Relaxed surfaces of CB4 (Cmc21)

Miller indices refer to the conventional cell with roughly a = 5.6 Å, b = 8.8 Å, c = 8.8 Å. A slab's termination, or an adsorbate's site, needn't be the most stable one. Unless it was free, the lattice is the bulk crystal's, which may come from another functional.

A (101) slab (120 B and 30 C atoms), relaxed in r2SCAN with the first 52 atoms held:
150
Lattice="8.7376 0 0 0 10.4785 0 0 0 23.633" pbc="T T F"
B 6.573 2.537 9.869
B 0.227 4.209 9.86
B 6.01 4.231 9.874
B 3.105 5.202 9.932
B 7.474 5.233 9.884
B 6.533 7.776 9.869
B 4.142 9.448 9.86
B 7.097 9.471 9.874
B 1.264 10.441 9.932
B 5.632 10.472 9.884
B 3.089 2.247 11.331
B 1.28 7.487 11.331
B 7.457 2.232 11.355
B 0.227 3.241 11.386
B 6.01 3.263 11.4
B 6.599 4.936 11.392
C 8.335 4.92 11.382
B 5.649 7.471 11.355
B 4.142 8.48 11.386
B 7.097 8.502 11.4
C 4.771 10.159 11.382
B 6.508 10.175 11.392
C 3.087 5.169 11.539
C 1.282 10.408 11.539
B 8.692 0.374 11.822
B 4.415 5.614 11.822
C 7.367 0.815 12.102
C 5.74 6.054 12.102
B 2.204 1.033 12.239
B 4.005 0.953 12.189
B 1.641 2.727 12.244
B 4.596 2.705 12.23
B 0.364 6.192 12.189
B 2.165 6.272 12.239
B 8.511 7.944 12.23
B 2.728 7.966 12.244
B 3.105 3.729 12.254
B 7.474 3.698 12.302
B 5.632 8.937 12.302
B 1.264 8.968 12.254
B 3.089 0.727 13.726
B 7.457 0.743 13.701
B 1.28 5.967 13.726
B 5.649 5.982 13.701
B 4.596 1.736 13.756
B 1.641 1.758 13.771
B 2.23 3.432 13.762
C 3.967 3.416 13.752
B 2.728 6.998 13.771
B 8.511 6.976 13.756
C 0.402 8.655 13.752
B 2.139 8.671 13.762
B 5.498 0.078 6.541
B 7.608 5.317 6.541
B 4.15 1.141 6.719
B 8.611 3.68 6.676
B 0.219 6.381 6.719
B 4.495 8.919 6.676
B 6.937 0.703 6.843
C 4.714 2.635 6.794
B 3.142 5.237 6.833
B 6.169 5.942 6.843
C 8.392 7.874 6.794
B 1.227 10.476 6.833
B 6.18 2.868 6.874
C 1.133 3.017 6.876
B 6.927 8.107 6.874
C 3.236 8.256 6.876
C 7.267 3.821 7.293
C 5.84 9.061 7.293
B 2.686 0.572 7.446
B 1.683 5.812 7.446
B 8.458 0.446 7.495
B 1.172 1.587 7.48
B 3.987 3.904 7.481
B 2.138 4.029 7.468
B 4.648 5.685 7.495
B 3.196 6.827 7.48
B 0.382 9.143 7.481
B 2.23 9.268 7.468
B 5.62 1.444 7.68
B 7.486 6.684 7.68
B 7.448 3.744 8.92
B 5.659 8.983 8.92
C 0.373 1.195 9.03
B 2.094 1.235 9.008
B 3.058 3.745 8.989
B 1.632 4.802 9.02
B 4.587 4.753 9.04
C 3.996 6.434 9.03
B 2.274 6.474 9.008
B 1.311 8.984 8.989
B 2.737 10.041 9.02
B 8.519 9.992 9.04
C 5.643 1.42 9.262
C 7.463 6.659 9.262
B 4.31 1.878 9.474
B 0.059 7.118 9.474
C 2.977 2.331 9.723
C 1.392 7.57 9.723
B 8.361 2.461 9.807
B 4.745 7.701 9.807
C 7.453 3.661 13.923
C 5.653 8.9 13.923
B 0.052 4.094 14.261
B 4.317 9.334 14.261
C 1.39 4.574 14.421
C 2.979 9.813 14.421
B 0.224 1.203 14.574
B 6.003 1.19 14.612
B 7.44 2.223 14.609
B 4.704 4.662 14.558
B 6.496 4.73 14.631
B 4.144 6.443 14.574
B 7.104 6.429 14.612
B 5.666 7.463 14.609
B 8.403 9.902 14.558
B 6.611 9.97 14.631
B 3.1 2.203 14.69
B 1.269 7.443 14.69
B 1.232 4.505 16.007
B 3.137 9.744 16.007
B 0.309 0.246 16.112
B 6.499 1.933 16.13
C 8.295 1.968 16.065
B 4.06 5.485 16.112
C 4.811 7.207 16.065
B 6.607 7.173 16.13
B 6.072 0.18 16.2
B 5.523 4.363 16.165
B 7.034 5.419 16.2
B 7.583 9.602 16.165
C 2.967 2.161 16.295
C 1.401 7.4 16.295
B 1.816 0.112 16.823
B 7.547 0.742 16.768
C 5.51 2.924 16.785
B 1.886 3.089 16.762
B 0.265 3.241 16.826
B 2.553 5.352 16.823
B 5.559 5.981 16.768
C 7.596 8.164 16.785
B 2.483 8.328 16.762
B 4.104 8.48 16.826
B 8.472 4.863 16.926
B 4.635 10.102 16.926
B 4.307 2.138 17.032
B 0.061 7.377 17.032
B 3.271 0.678 17.109
B 1.098 5.917 17.109

A (130) slab (96 B and 24 C atoms), relaxed in r2SCAN:
120
Lattice="8.8473 0 0 0 9.4877 0 0 0 23.4398" pbc="T T F"
B 1.724 8.762 6.835
B 3.04 1.596 7.218
B 4.405 2.53 7.219
B 5.768 1.615 7.301
B 3.401 9.406 7.26
B 7.904 3.201 7.47
B 0.847 3.294 7.504
B 5.289 9.255 7.465
C 1.36 4.754 7.642
B 4.408 5.596 7.552
C 2.759 8.049 7.627
B 0.196 8.954 7.561
C 7.233 1.746 7.701
B 7.236 4.596 7.798
B 0.272 5.794 7.836
C 6.075 8.104 7.751
C 1.625 1.968 7.896
B 4.343 4.019 8.064
B 4.411 0.941 8.201
B 2.84 5.129 8.208
C 5.828 5.188 8.261
B 3.5 6.836 8.275
B 5.323 6.865 8.285
B 0.07 7.378 8.397
B 7.479 8.419 8.353
B 8.015 0.626 8.489
B 0.88 0.737 8.639
B 8.785 4.269 8.648
B 1.478 8.48 8.597
B 6.783 2.759 8.745
B 2.212 2.562 9.072
B 3.537 4.293 9.657
B 5.3 4.277 9.663
B 3.005 5.98 9.782
B 5.842 5.988 9.776
B 4.426 7.051 9.836
B 4.417 0.685 9.856
B 7.982 7.626 9.884
B 0.881 7.595 9.97
B 7.354 9.314 10.001
C 6.199 3.046 10.129
C 1.435 9.335 10.057
B 8.827 0.923 10.168
C 2.725 3.089 10.314
B 0.034 4.039 10.279
C 7.196 6.367 10.491
C 1.708 6.397 10.607
B 4.404 8.578 10.635
C 5.855 0.187 10.737
B 4.436 5.435 10.692
B 2.912 0.186 10.769
B 5.341 1.871 10.817
B 3.553 1.857 10.903
B 0.032 2.427 11.045
B 8.846 8.8 10.994
B 7.43 3.486 11.08
B 1.45 3.502 11.158
B 7.974 5.169 11.245
B 0.889 5.183 11.283
B 6.68 6.98 11.666
B 2.257 7.011 11.774
B 3.55 8.823 12.195
B 5.312 8.808 12.157
B 5.874 1.002 12.282
B 3.006 1.018 12.36
B 4.455 2.076 12.394
B 4.422 5.191 12.446
B 7.977 2.647 12.537
B 0.918 2.632 12.623
C 1.431 4.317 12.703
B 7.336 4.318 12.67
B 0.012 8.556 12.748
B 8.828 5.413 12.805
C 6.132 7.594 12.833
C 2.773 7.624 12.949
C 7.149 1.414 13.125
B 4.458 0.465 13.161
C 1.775 1.457 13.311
B 4.403 3.581 13.272
B 2.93 4.678 13.439
C 5.859 4.657 13.382
B 5.304 6.396 13.47
B 8.84 3.819 13.583
B 3.559 6.365 13.556
B 0.002 6.941 13.604
B 1.418 8.004 13.664
B 7.429 8.011 13.658
B 0.876 0.227 13.777
B 7.96 0.21 13.783
B 6.635 1.942 14.368
B 2.36 1.745 14.695
B 4.361 0.234 14.791
B 5.304 3.767 14.801
B 5.902 5.512 14.843
B 3.591 3.878 14.951
B 4.493 6.613 15.043
B 3.055 5.572 15.087
B 8.835 3.562 15.239
B 0.899 7.126 15.154
B 7.924 7.155 15.164
C 1.404 8.803 15.179
B 7.264 8.862 15.232
B 8.767 0.485 15.376
C 6.048 2.536 15.544
B 4.696 8.198 15.604
B 2.812 9.395 15.641
C 2.809 2.758 15.739
C 1.651 5.887 15.688
C 7.183 5.942 15.813
C 5.783 9.237 15.797
B 5.27 1.21 15.936
B 4.62 5.037 15.878
B 8.831 8.396 15.888
B 3.481 1.303 15.97
B 0.866 4.737 15.974
B 1.344 2.889 16.139
B 8.829 1.973 16.221
B 7.463 2.908 16.222
B 7.825 4.586 16.18
B 6.148 5.23 16.605

A (023) slab (120 B and 30 C atoms), relaxed in r2SCAN with the first 47 atoms held:
150
Lattice="5.6147 0 0 -2.8073 15.813 0 0 0 24.8448" pbc="T T F"
B 2.807 10.75 10.309
B 2.807 8.449 10.922
B 1.375 5.152 11.506
B 4.24 5.152 11.506
B 2.807 6.189 11.479
B 0 1 11.553
B 1.904 3.426 11.613
B 3.711 3.426 11.613
B 0 8.568 11.667
B -1.375 12.775 11.698
B 1.375 12.775 11.698
C 2.807 13.79 11.662
C 2.807 0.198 11.784
B -1.903 11.085 11.812
B 1.903 11.085 11.812
C 2.807 7.643 12.096
B 0 14.621 12.093
C 0 5.634 12.186
B 0.904 2.269 12.426
B 4.711 2.269 12.426
C 2.807 4.74 12.435
C 0 13.225 12.399
B 1.418 0.568 12.495
B 4.196 0.568 12.495
B 2.807 15.268 12.482
B -0.904 9.898 12.581
B 0.904 9.898 12.581
B 2.807 12.361 12.65
B -1.418 8.163 12.705
B 1.418 8.163 12.705
B 0 7.129 12.753
B 0 4.828 13.366
B 0 2.568 13.923
B 1.432 1.531 13.951
B 4.182 1.531 13.951
B 0 13.192 13.998
B 2.807 4.947 14.112
B -1.432 9.154 14.142
B 1.432 9.154 14.142
C 0 10.169 14.107
B -1.904 15.618 14.057
B 1.904 15.618 14.057
C 2.807 12.39 14.228
B -0.904 7.464 14.256
B 0.904 7.464 14.256
C 0 4.022 14.54
B 2.807 11 14.537
B -1.384 12.248 6.751
B 1.384 12.248 6.752
B 2.807 5.958 6.861
B 0 8.205 6.933
B 1.937 10.714 6.851
B 3.677 10.713 6.85
B 2.808 13.408 6.886
B 1.286 4.234 6.978
B 4.329 4.234 6.978
C 2.807 7.336 6.973
C 0 12.961 7.047
B 2.807 0.07 7.111
B 0.807 2.46 7.054
B 4.808 2.46 7.054
C 0 5.127 7.06
C 2.807 4.58 7.317
C 2.807 14.804 7.264
B -0.944 9.473 7.51
B 0.943 9.473 7.51
B 1.467 7.744 7.614
B 4.147 7.744 7.614
B 1.885 1.358 7.716
B 3.729 1.358 7.716
B 0 6.62 7.688
C 2.808 12.128 7.744
B 0 14.34 7.817
B -1.466 15.398 7.778
B 1.466 15.398 7.778
B 0 3.68 7.981
B 0.002 11.83 8.063
B 2.807 4.604 9.043
B 0 9.815 9.017
B -1.442 8.766 9.061
B 1.441 8.766 9.061
C 2.807 1.591 9.244
B -0.904 7.047 9.205
B 0.903 7.047 9.205
B 1.366 0.553 9.262
B 4.249 0.553 9.262
B 2.807 12.235 9.316
B -0.916 14.668 9.342
B 0.916 14.668 9.342
C 0 3.78 9.524
C 0 11.334 9.494
B 0 2.373 9.641
C 2.807 9.257 9.741
C 0 0.98 9.959
B 2.807 3.07 10.046
B 1.911 5.884 9.967
B 3.703 5.884 9.967
C 0 8.36 9.986
B 1.403 4.186 10.07
B 4.211 4.186 10.07
B 2.807 0.139 10.189
B -1.364 11.786 10.237
B 1.364 11.785 10.237
B -1.903 13.516 10.163
B 1.903 13.516 10.163
C 0 1.058 14.797
C 2.807 1.942 14.752
C 2.807 9.612 14.767
B 0 11.635 14.891
B -1.422 12.776 14.906
B 1.422 12.776 14.906
B -0.904 14.482 14.884
B 0.904 14.482 14.884
B 1.901 6.276 15.002
B 3.713 6.276 15.002
B 2.807 3.49 15.209
B 1.375 4.548 15.158
B 4.24 4.548 15.158
B 0 8.75 15.152
B 2.807 1.371 16.162
B 2.807 9.686 16.346
B 0 1.153 16.377
B -1.401 13.69 16.401
B 1.401 13.69 16.401
B 0 14.692 16.425
C 2.807 6.591 16.5
B -0.871 12.031 16.469
B 0.871 12.031 16.469
B 1.306 5.571 16.601
B 4.308 5.571 16.601
B 1.858 3.83 16.741
B 3.756 3.83 16.741
C 0 8.853 16.819
C 2.808 0.233 17.193
C 0 6.07 17.238
B 2.808 8.117 17.236
B 1.986 10.954 17.201
B 3.63 10.953 17.202
C 0 13.233 17.216
C 2.807 13.964 17.23
B 0.896 2.494 17.256
B 4.719 2.494 17.256
B 2.807 5.115 17.267
B 0 7.461 17.274
B -1.467 9.119 17.29
B 1.467 9.117 17.29
B 1.427 0.909 17.363
B 4.188 0.909 17.363
B 2.808 15.533 17.369
B 2.809 12.434 17.502

A (021) slab (72 B and 18 C atoms), relaxed in r2SCAN with the first 34 atoms held:
90
Lattice="5.6147 0 0 -2.8073 9.8672 0 0 0 24.6766" pbc="T T F"
C 2.807 8.79 10.252
B 1.904 1.823 10.507
B 3.711 1.823 10.507
C 2.807 3.371 10.57
B -0.904 6.64 10.803
B 0.904 6.64 10.803
B 0 8.164 10.898
B 0 3.909 11.336
B 2.807 9.553 11.657
B 0.904 1.221 11.787
B 4.711 1.221 11.787
B 2.807 4.382 11.924
B 1.904 5.99 12.059
B 3.711 5.99 12.059
C 0 8.971 12.255
B -1.389 9.645 12.689
B 1.389 9.645 12.689
C 0 3.791 12.755
B 0 2.222 12.939
B 1.389 4.545 13.026
B 4.226 4.545 13.026
C 2.807 6.981 13.25
B 0 7.916 13.212
B 2.807 8.671 13.23
B 1.432 1.335 13.476
B 4.182 1.335 13.476
B 2.807 3.67 13.58
C 2.807 2.09 13.829
B -1.375 6.117 13.784
B 1.375 6.117 13.784
C 0 6.856 14.169
B -1.904 9.756 14.424
B 1.904 9.756 14.424
C 0 1.437 14.487
C 0 5.216 6.932
B -0.911 4.117 7.002
B 0.911 4.117 7.002
B -1.988 8.422 7.169
B 1.988 8.422 7.169
B 2.807 9.788 7.227
B 2.807 6.977 7.563
B 2.807 1.661 7.831
B 1.917 3.113 7.806
B 3.698 3.113 7.806
B 0 6.299 8.115
B -0.854 7.834 8.2
B 0.854 7.834 8.2
C 0 1.05 8.292
C 2.807 5.843 8.606
B 1.36 1.698 8.759
B 4.254 1.698 8.759
B 2.807 4.253 8.835
B 2.807 9.641 9.052
B -1.417 6.456 9.153
B 1.417 6.456 9.153
B 2.807 0.72 9.301
C 0 8.902 9.36
B 1.391 3.286 9.548
B 4.224 3.286 9.548
B 0 5.587 9.727
C 0 4.005 9.905
B -1.434 8.038 9.911
B 1.434 8.038 9.911
B 1.905 4.713 14.705
B 3.709 4.713 14.705
B 2.807 6.227 14.867
B 2.807 2.006 15.343
B 0 7.656 15.545
B -0.909 9.18 15.693
B 0.909 9.18 15.693
B 0 2.428 15.79
B -0.882 4.049 15.894
B 0.882 4.049 15.894
C 2.807 7.033 16.253
B -1.41 7.717 16.607
B 1.41 7.717 16.607
B 2.807 0.348 16.767
C 2.807 1.908 16.809
B 1.407 2.654 16.863
B 4.208 2.654 16.863
B 0 6.682 16.961
C 0 5.054 17.135
B 2.807 6.04 17.343
B -1.524 9.37 17.278
B 1.524 9.37 17.278
B 0 1.715 17.371
B 1.421 4.277 17.561
B 4.194 4.277 17.561
C 0 0.219 17.662
C 2.807 4.802 18.025

A (010) slab (72 B and 18 C atoms), relaxed in r2SCAN:
90
Lattice="5.6147 0 0 0 8.8473 0 0 0 26.3777" pbc="T T F"
B 0 5.813 7.096
B 0 3.071 7.151
B 0.834 4.44 7.242
B 4.781 4.44 7.242
C 0 7.316 7.344
C 0 1.574 7.477
B 1.465 0.845 7.695
B 4.149 0.845 7.695
B 1.454 7.993 7.654
B 4.161 7.993 7.654
C 2.807 1.426 8.419
B 2.807 7.3 8.465
B 1.948 4.401 8.56
B 3.666 4.401 8.56
B 0 6.784 8.705
B 0 2.134 8.818
B 2.807 2.899 9.174
C 2.807 5.822 9.214
B 1.969 8.798 9.171
B 3.646 8.798 9.171
B 1.367 5.298 10.044
B 4.248 5.298 10.044
C 0 6.161 10.025
C 0 2.715 10.137
B 1.381 3.537 10.069
B 4.233 3.537 10.069
B 0.892 0.013 10.503
B 4.723 0.013 10.503
B 2.807 5.842 10.939
B 2.807 3.007 10.964
B 0 7.418 11.03
B 0 1.427 11.061
B 1.894 4.439 11.513
B 3.721 4.439 11.513
C 2.807 7.162 11.816
B 1.433 0.868 11.945
B 4.182 0.868 11.945
C 2.807 1.705 11.904
B 1.42 7.961 11.927
B 4.195 7.961 11.927
C 0 1.406 12.794
B 0 7.327 12.829
B 0.904 4.409 12.942
B 4.71 4.409 12.942
B 2.807 6.649 13.143
B 2.807 2.225 13.234
B 0.904 8.833 13.436
B 4.71 8.833 13.436
B 0 2.903 13.549
C 0 5.83 13.584
B 1.433 5.292 14.433
B 4.182 5.292 14.433
B 1.42 3.537 14.45
B 4.195 3.537 14.45
C 2.807 6.129 14.474
C 2.807 2.739 14.562
B 1.894 0.015 14.865
B 3.721 0.015 14.865
B 0 2.995 15.348
B 0 5.851 15.316
B 2.807 1.419 15.438
B 2.807 7.431 15.413
B 0.892 4.436 15.874
B 4.723 4.436 15.874
C 0 7.139 16.241
B 1.367 0.874 16.333
B 4.248 0.874 16.333
B 1.381 7.961 16.309
B 4.233 7.961 16.309
C 0 1.737 16.353
C 2.807 1.398 17.164
B 1.969 4.374 17.207
B 3.646 4.374 17.207
B 2.807 7.323 17.204
B 0 6.557 17.56
B 0 2.36 17.672
B 1.948 8.825 17.818
B 3.666 8.825 17.818
B 2.807 2.876 17.913
C 2.807 5.85 17.958
B 1.454 3.57 18.724
B 4.161 3.57 18.724
B 1.465 5.269 18.683
B 4.149 5.269 18.683
C 0 5.998 18.901
C 0 2.892 19.033
B 0.834 0.017 19.135
B 4.781 0.017 19.135
B 0 7.495 19.226
B 0 1.39 19.282

A (131) slab (120 B and 30 C atoms), relaxed in r2SCAN with the first 55 atoms held:
150
Lattice="9.4877 0 0 4.5037 9.2173 0 0 0 25.4809" pbc="T T F"
B 8.023 6.529 10.449
B 8.798 1.33 10.483
B 0.985 1.898 10.527
B 4.336 3.427 10.595
B 2.655 3.991 10.927
B 5.41 4.899 10.913
B 8.554 4.914 10.956
C 10.909 6.644 11.038
B 4.671 7.855 11.216
B 6.352 8.508 11.24
B 6.975 2.487 11.373
B 12.138 5.672 11.396
C 4.319 6.218 11.446
C 7.627 7.587 11.553
B 8.581 0.049 11.741
B 5.438 0.084 11.713
B 1.853 0.96 11.75
C 9.673 1.447 12.002
B 3.507 3.07 12.156
B 5.173 3.624 12.18
B 10.484 7.669 12.19
B 7.017 6.756 12.535
B 8.818 8.149 12.468
B 5.201 9.032 12.54
B 11.546 9.068 12.512
C 3.082 1.586 12.575
C 6.364 2.658 12.648
B 2.445 4.423 12.638
B 8.79 4.408 12.595
B 5.193 5.302 12.662
B 3.519 5.804 12.931
B 4.294 0.605 12.965
B 5.969 1.173 13.009
B 9.32 2.702 13.077
B 7.639 3.265 13.408
B 4.05 4.189 13.438
B 10.394 4.174 13.394
C 6.405 5.919 13.519
B 9.655 7.13 13.697
B 11.336 7.783 13.721
B 2.471 1.762 13.855
B 7.634 4.947 13.878
C 9.303 5.493 13.928
C 12.611 6.862 14.035
B 6.837 0.235 14.231
B 8.581 8.541 14.223
B 5.438 8.577 14.194
C 5.169 0.722 14.483
B 8.491 2.345 14.638
B 10.157 2.899 14.662
B 5.981 6.944 14.671
B 4.315 7.424 14.949
B 12.001 6.031 15.017
B 7.043 8.343 14.993
B 10.185 8.307 15.021
C 1.163 0.77 6.769
B 1.216 2.323 6.798
B 4.91 1.379 6.877
B 8.132 1.836 7.055
C 9.236 2.841 7.145
B 2.862 4.609 7.339
B 6.568 8.861 7.343
B 9.92 9.157 7.317
C 2.561 3.048 7.417
B 6.544 1.272 7.485
B 3.716 0.275 7.57
B 11.497 5.956 7.641
C 5.851 4.12 7.726
B 4.71 4.942 7.666
B 9.663 1.235 7.782
B 3.748 2.046 7.935
B 5.486 2.635 7.944
B 8.397 5.783 7.919
B 4.643 6.939 7.95
B 12.494 7.259 7.967
B 8.877 4.119 8.113
C 6.046 7.562 8.255
B 7.143 4.707 8.357
B 9.983 5.634 8.415
B 3.594 5.643 8.584
B 1.99 3.261 8.742
B 6.368 0 8.76
B 7.139 6.5 8.827
B 9.165 8.561 8.763
C 8.829 6.959 9.019
C 12.127 8.341 9.101
B 6.341 1.693 9.249
B 0.427 0.781 9.326
B 3.573 0.795 9.287
C 4.671 2.165 9.496
B 5.514 8.399 9.648
B 8.004 3.81 9.665
B 9.7 4.343 9.695
B 5.192 0.563 10.047
B 11.514 7.441 10.003
B 13.312 8.866 10.008
B 2.052 0.575 10.051
C 7.575 2.32 10.08
C 10.919 3.368 10.084
B 6.93 5.179 10.108
B 3.822 5.131 10.169
B 9.711 6.021 10.204
C 1.877 1.945 15.141
B 4.32 3.686 15.106
B 7.436 3.704 15.124
B 10.156 4.583 15.106
C 8.013 0.877 15.151
B 8.489 5.087 15.434
B 13.758 9.113 15.429
B 1.473 0.451 15.462
B 4.84 1.98 15.594
B 3.164 2.557 15.874
B 5.921 3.47 15.927
B 9.037 3.463 15.863
C 11.358 5.174 15.949
B 5.152 6.404 16.156
B 6.884 7.051 16.201
B 3.106 4.241 16.329
C 4.804 4.819 16.448
B 7.504 1.025 16.536
C 8.085 6.132 16.509
B 4.043 7.8 16.694
B 10.369 7.832 16.707
B 6.862 8.757 16.729
C 5.171 9.181 16.917
B 10.949 6.207 17.124
B 4.008 1.658 17.168
B 5.697 2.226 17.269
B 5.65 7.647 17.258
B 9.334 2.911 17.402
B 2.93 3.009 17.604
B 9.248 6.688 17.556
B 12.058 7.568 17.622
B 5.8 4.007 17.73
C 3.396 0.271 17.757
C 6.835 1.22 17.824
B 9.856 1.2 17.938
B 3.819 4.602 17.94
B 7.928 5.539 17.879
B 9.234 8.458 17.959
B 10.915 8.916 17.966
B 8.273 1.764 18.247
B 4.497 3.011 18.203
B 12.255 6.028 18.246
B 2.299 1.234 18.338
B 1.362 2.646 18.342
B 10.121 5.302 18.301
C 7.148 4.425 18.436
B 8.305 3.452 18.709
C 9.867 3.852 18.697

A (112) slab (96 B and 24 C atoms), relaxed in r2SCAN with the first 42 atoms held:
120
Lattice="5.193 0 0 -0.8776 12.943 0 0 0 26.122" pbc="T T F"
C 3.977 10.72 10.744
B 0.31 0.774 10.868
B 0.943 12.827 10.964
B 2.509 8.298 11.109
B 1.806 1.641 11.282
B 2.516 10.048 11.399
B 4.027 9.132 11.493
B -0.571 12.052 11.56
B 1.851 5.293 11.829
B 0.314 6.235 11.815
C 4.754 3.39 11.951
B 0.289 1.969 12.14
B 1.86 7.107 12.187
B 2.783 0.531 12.322
B 4.514 0.457 12.355
B 0.966 11.975 12.5
B 0.337 4.647 12.564
C 1.793 10.614 12.684
B 3.637 3.227 12.826
B 0.679 9.734 12.792
C -0.439 8.85 12.898
B 1.799 1.816 13.048
B 0.32 7.444 13.074
B 2.837 5.998 13.227
B 4.567 5.96 13.298
B 1.848 4.494 13.446
B -0.58 12.29 13.394
C 0.338 1.118 13.676
C 2.522 3.061 13.697
B 1.837 0.21 13.788
C 1.819 7.272 13.973
B 2.468 10.269 14.097
B 3.979 9.379 14.193
B 0.352 4.85 14.338
B 3.964 11.137 14.511
B 0.358 6.6 14.628
B 1.869 5.685 14.722
B 2.464 8.604 14.789
B 3.349 2.788 15.043
B 4.887 1.845 15.058
C 1.719 12.886 15.18
B 2.447 11.465 15.369
B 2.868 0.029 6.941
B 0.794 8.674 6.951
B 1.183 11.425 6.977
B 3.609 12.602 7.076
B 4.66 6.484 7.225
C 1.461 9.971 7.23
B 0.987 7.07 7.394
C -0.503 7.997 7.455
C 1.921 1.124 7.61
B 2.531 4.145 7.733
B 3.937 3.365 7.832
B -0.395 11.724 7.821
B 3.977 5.071 7.954
B 0.552 0.586 8.146
B 2.485 2.499 8.304
B 1.064 12.525 8.369
B 2.417 9.701 8.534
B 3.97 8.785 8.626
C 1.841 6.806 8.715
B 2.488 5.408 8.902
B 3.986 10.577 8.922
B -0.197 3.958 9.048
B 1.499 3.877 9.098
B 4.053 2.434 9.259
C 4.871 1.083 9.405
B 2.499 8.104 9.351
B 3.757 0.185 9.522
B 0.658 6.7 9.52
B 4.022 5.266 9.786
C 1.753 12.269 9.751
B 2.487 10.879 9.859
B -0.224 9.485 10.001
B 1.514 9.41 10.056
B 2.481 2.786 10.161
B 4 7.961 10.229
C 2.535 4.549 10.423
C 4.732 6.533 10.419
B 4.026 3.653 10.535
B 4.912 3.65 15.414
B 1.472 9.94 15.552
B -0.256 10.026 15.557
B 4.008 8.536 15.721
B 3.392 1.206 15.763
C -0.334 7.19 15.896
B 3.765 6.285 16.007
C 2.65 5.4 16.096
B 3.39 3.994 16.316
B 3.924 11.297 16.257
B 0.808 12.775 16.386
B 2.43 2.529 16.547
B 0.699 2.557 16.459
B 2.458 8.849 16.579
B 4.894 1.049 16.657
C 2.475 10.546 16.847
C -0.608 12.527 16.927
B 3.947 9.708 17.027
C 4.895 3.839 17.219
B 0.415 6.815 17.232
B 1.914 6.019 17.374
B 3.414 1.4 17.562
B 1.846 7.764 17.738
B 3.428 3.183 17.929
B 4.935 2.251 17.986
B 0.368 5.206 18.013
B 0.4 12.19 18.016
B 1.809 11.178 18.191
B 1.86 12.89 18.329
B 0.337 8.027 18.51
C 4.551 9.37 18.49
B 2.924 6.699 18.615
B 4.643 6.54 18.71
B 0.513 10.311 18.665
B 1.886 5.063 18.845
B 1.479 0.774 18.981
B 3.942 8.017 18.967
C 2.593 3.801 19.124
C 0.596 1.877 19.268
B 1.583 2.861 19.528

A (110) slab (72 B and 18 C atoms), relaxed in r2SCAN with the first 37 atoms held:
90
Lattice="5.193 0 0 0 8.8473 0 0 0 27.3645" pbc="T T F"
C 0.439 6.122 10.815
C 0.364 2.747 10.863
B 4.835 1.422 11.327
B 4.856 7.428 11.314
B 2.738 4.411 11.601
B 0.626 0.014 11.77
B 2.356 8.835 11.846
B 1.192 3.543 11.983
B 1.198 5.289 11.962
C 3.374 1.404 12.266
B 3.342 7.333 12.287
B 2.729 2.91 12.681
C 2.697 5.827 12.701
B 4.873 0.865 13.006
B 4.879 7.967 12.985
B 3.715 4.411 13.121
B 0.252 4.438 13.198
B 3.333 8.835 13.366
B 1.236 5.846 13.64
B 1.214 3.004 13.654
C 0.513 7.171 14.104
C 0.439 1.698 14.152
B 2.725 3.543 14.369
B 2.747 5.289 14.372
B 1.229 4.438 14.719
B 4.592 6.649 14.821
B 4.514 2.225 14.87
B 2.684 0.014 14.972
B 1.166 0.865 15.319
B 1.188 7.967 15.322
C 3.474 6.122 15.539
C 3.4 2.747 15.587
B 2.699 7.428 16.037
B 2.677 1.422 16.051
B 0.58 4.411 16.325
B 3.661 0.014 16.493
B 0.198 8.835 16.57
B 2.117 7.016 6.855
B 4.621 0.175 7.137
B 4.721 4.519 7.065
B 3.045 8.452 7.055
B 3.373 3.718 7.303
B 3.206 5.506 7.251
B 0.494 7.225 7.513
C 0.352 1.352 7.588
B 4.864 2.904 7.912
C 4.841 5.887 7.997
B 1.762 0.885 8.204
B 1.869 8.003 8.32
B 0.638 4.431 8.402
B 2.359 4.481 8.46
B 0.314 8.754 8.651
B 3.33 2.999 8.89
B 3.38 5.896 8.966
C 2.576 1.682 9.384
C 2.694 7.222 9.45
B 4.85 3.543 9.644
B 4.874 5.293 9.666
B 3.364 4.442 9.984
B 1.45 2.207 10.092
B 1.526 6.705 10.081
B 4.846 8.833 10.249
B 3.322 0.873 10.575
B 3.353 7.98 10.638
B 4.23 3.524 16.715
B 4.207 5.276 16.672
C 1.256 1.438 17.014
B 1.175 7.338 16.98
B 0.592 2.944 17.435
C 0.496 5.857 17.383
B 2.714 7.95 17.734
B 2.779 0.869 17.751
B 3.265 4.389 17.931
B 1.543 4.46 17.869
B 1.199 0.03 18.002
B 4.135 5.811 18.35
B 4.286 2.965 18.423
C 3.659 1.553 18.927
B 0.526 5.447 19.031
C 3.405 7.101 18.961
B 0.622 3.614 19.175
B 4.322 4.441 19.31
B 4.772 0.627 19.516
B 4.655 7.677 19.705
B 0.911 8.575 19.714
B 2.153 6.888 19.79
B 2.553 1.946 19.899
C 0.747 6.823 20.043
C 1.382 2.679 20.171
B 0.994 1.252 20.259
